Relaxed crystal structures

BeAl2GeN4 (Pc), relaxed in r2SCAN:
{"group": "Pn", "cell": {"a": 6.087, "b": 5.267, "c": 4.918, "beta": 89.94}, "sites": [["Al", "2a", 0.624, 0.8321, 0.997], ["Al", "2a", 0.8747, 0.3397, 0.9965], ["Ge", "2a", 0.1247, 0.8309, -0.0005], ["Be", "2a", 0.3748, 0.3304, 0.0002], ["N", "2a", 0.1171, 0.8266, 0.3808], ["N", "2a", 0.3761, 0.329, 0.363], ["N", "2a", 0.6315, 0.8313, 0.3819], ["N", "2a", 0.8729, 0.3454, 0.3812]]}

MgBeAl4Si2N8 (P1), relaxed in r2SCAN:
{"group": "P1", "cell": {"a": 6.108, "b": 5.302, "c": 4.899, "alpha": 90.02, "beta": 89.93, "gamma": 90.03}, "sites": [["Al", "1a", 0.624, 0.84, 0.997], ["Al", "1a", 0.1093, 0.1592, 0.5008], ["Al", "1a", 0.867, 0.3368, 0.9988], ["Al", "1a", 0.3673, 0.6737, 0.499], ["Si", "1a", 0.1104, 0.8324, -0.0002], ["Si", "1a", 0.6219, 0.1692, 0.5055], ["Mg", "1a", 0.3653, 0.3332, 0.9927], ["Be", "1a", 0.8676, 0.6709, 0.5011], ["N", "1a", 0.3778, 0.3258, 0.4153], ["N", "1a", 0.6336, 0.1631, 0.8576], ["N", "1a", 0.0989, 0.1396, 0.884], ["N", "1a", 0.3549, 0.7009, 0.8829], ["N", "1a", 0.1079, 0.8236, 0.3605], ["N", "1a", 0.6236, 0.8522, 0.3865], ["N", "1a", 0.8531, 0.3382, 0.3858], ["N", "1a", 0.8802, 0.6693, 0.8725]]}

Be2Al4GeSiN8 (P1), relaxed in r2SCAN:
{"group": "P1", "cell": {"a": 6.037, "b": 5.224, "c": 4.868, "alpha": 89.98, "beta": 89.94, "gamma": 89.98}, "sites": [["Al", "1a", 0.624, 0.835, 0.9965], ["Al", "1a", 0.1242, 0.1648, 0.4971], ["Al", "1a", 0.8702, 0.335, 0.996], ["Al", "1a", 0.38, 0.6566, 0.497], ["Ge", "1a", 0.125, 0.8267, 0.0011], ["Si", "1a", 0.6245, 0.1667, 0.4986], ["Be", "1a", 0.3774, 0.3262, -0.0013], ["Be", "1a", 0.8726, 0.6684, 0.5024], ["N", "1a", 0.1174, 0.8192, 0.3843], ["N", "1a", 0.8749, 0.668, 0.8649], ["N", "1a", 0.1318, 0.1671, 0.8861], ["N", "1a", 0.3748, 0.6502, 0.8848], ["N", "1a", 0.6167, 0.1708, 0.8597], ["N", "1a", 0.388, 0.3188, 0.369], ["N", "1a", 0.6314, 0.8468, 0.3855], ["N", "1a", 0.8608, 0.3335, 0.3855]]}

Be3Al6GeSi2N12 (Pc), relaxed in r2SCAN:
{"group": "Pn", "cell": {"a": 6.018, "b": 15.631, "c": 4.854, "beta": 89.94}, "sites": [["Al", "2a", 0.624, 0.281, 0.996], ["Al", "2a", 0.6241, 0.6111, 0.9955], ["Al", "2a", 0.6251, 0.9438, 0.9995], ["Al", "2a", 0.8775, 0.116, 0.9989], ["Al", "2a", 0.8756, 0.4464, 0.9954], ["Al", "2a", 0.8736, 0.7766, 0.996], ["Si", "2a", 0.1249, 0.2782, -0.0006], ["Si", "2a", 0.1248, 0.6089, -0.0006], ["Ge", "2a", 0.1254, 0.9428, 0.0026], ["Be", "2a", 0.3737, 0.112, 0.0038], ["Be", "2a", 0.3751, 0.4431, -0.0012], ["Be", "2a", 0.3772, 0.7734, -0.0002], ["N", "2a", 0.117, 0.2766, 0.3608], ["N", "2a", 0.1171, 0.6063, 0.3611], ["N", "2a", 0.1178, 0.9407, 0.3864], ["N", "2a", 0.3769, 0.1116, 0.3663], ["N", "2a", 0.3873, 0.4411, 0.3694], ["N", "2a", 0.3866, 0.7717, 0.3699], ["N", "2a", 0.6313, 0.2842, 0.3881], ["N", "2a", 0.6316, 0.615, 0.3873], ["N", "2a", 0.6331, 0.9436, 0.3865], ["N", "2a", 0.8739, 0.1173, 0.3865], ["N", "2a", 0.8621, 0.4464, 0.3867], ["N", "2a", 0.8629, 0.777, 0.3868]]}

Be2GaAl5Si2N10 (P21), relaxed in r2SCAN:
{"group": "P2_1", "cell": {"a": 6.056, "b": 4.874, "c": 13.196, "beta": 96.58}, "sites": [["Al", "2a", 0.2324, -0.0007, 0.9317], ["Al", "2a", 0.7336, -0.0006, 0.9322], ["Si", "2a", 0.0335, 0.0027, 0.1326], ["Be", "2a", 0.5335, 0.0025, 0.1342], ["Al", "2a", 0.3323, -0.0005, 0.3255], ["Al", "2a", 0.831, 0, 0.3249], ["Be", "2a", 0.9353, 0.0036, 0.7407], ["Si", "2a", 0.4358, 0.0028, 0.7393], ["Ga", "2a", 0.1362, 0.0045, 0.5376], ["Al", "2a", 0.632, 0.0049, 0.5368], ["N", "2a", 0.2255, 0.3902, 0.9296], ["N", "2a", 0.7391, 0.3902, 0.93], ["N", "2a", 0.0344, 0.3634, 0.1355], ["N", "2a", 0.5335, 0.3725, 0.1365], ["N", "2a", 0.34, 0.3898, 0.325], ["N", "2a", 0.8242, 0.3886, 0.3205], ["N", "2a", 0.9353, 0.3726, 0.7435], ["N", "2a", 0.4353, 0.3628, 0.7417], ["N", "2a", 0.1395, 0.3999, 0.5372], ["N", "2a", 0.6292, 0.3871, 0.5385]]}
